Relaxed crystal structures

Ni2ScSbO6 (R3), relaxed in r2SCAN+U+rVV10:
{"group": "R3", "cell": {"a": 5.162, "c": 14.017}, "sites": [["Ni", "3a", 0, 0, 0], ["Ni", "3a", 0, 0, 0.4952], ["Sc", "3a", 0, 0, 0.2035], ["Sb", "3a", 0, 0, 0.6969], ["O", "9b", 0.0295, 0.3476, 0.7644], ["O", "9b", 0.0369, 0.666, 0.269]]}

NiAsO3 (P1), relaxed in r2SCAN+U+rVV10:
{"group": "P1", "cell": {"a": 4.595, "b": 5.235, "c": 5.221, "alpha": 100.58, "beta": 95.7, "gamma": 104.13}, "sites": [["Ni", "1a", 0, 0, 0], ["Ni", "1a", 0.0939, 0.3256, 0.56], ["As", "1a", 0.4046, 0.8732, 0.5626], ["As", "1a", 0.6416, 0.495, 0.1002], ["O", "1a", 0.1764, 0.7325, 0.765], ["O", "1a", 0.2125, 1.005, 0.357], ["O", "1a", 0.3216, 0.278, 0.8965], ["O", "1a", 0.4511, 0.5661, 0.3993], ["O", "1a", 0.7568, 0.062, 0.6888], ["O", "1a", 0.8168, 0.2749, 0.2217]]}

NiAsO3 (P-31m), relaxed in r2SCAN+U+rVV10:
{"group": "P-31m", "cell": {"a": 4.973, "c": 5.795}, "sites": [["Ni", "2c", "1/3", "2/3", 0], ["As", "2e", 0, 0, 0.2897], ["O", "6k", 0.3262, 0, 0.2043]]}

Lu2NiMnO6 (P21/c), relaxed in r2SCAN+U+rVV10:
{"group": "P2_1/c", "cell": {"a": 5.127, "b": 5.498, "c": 8.953, "beta": 124.27}, "sites": [["Lu", "4e", 0.2265, 0.0756, 0.7487], ["Ni", "2a", 0, 0, 0], ["Mn", "2d", 0.5, 0, 0.5], ["O", "4e", 0.1423, 0.1842, 0.4446], ["O", "4e", 0.2611, 0.705, 0.4386], ["O", "4e", 0.3756, 0.0415, 0.2581]]}

NiSn(BO3)2 (R-3), relaxed in r2SCAN+U+rVV10:
{"group": "R-3", "cell": {"a": 4.7, "c": 14.721}, "sites": [["Ni", "3a", 0, 0, 0], ["Sn", "3b", 0, 0, 0.5], ["B", "6c", 0, 0, 0.2497], ["O", "18f", -0.0011, 0.2921, 0.7507]]}
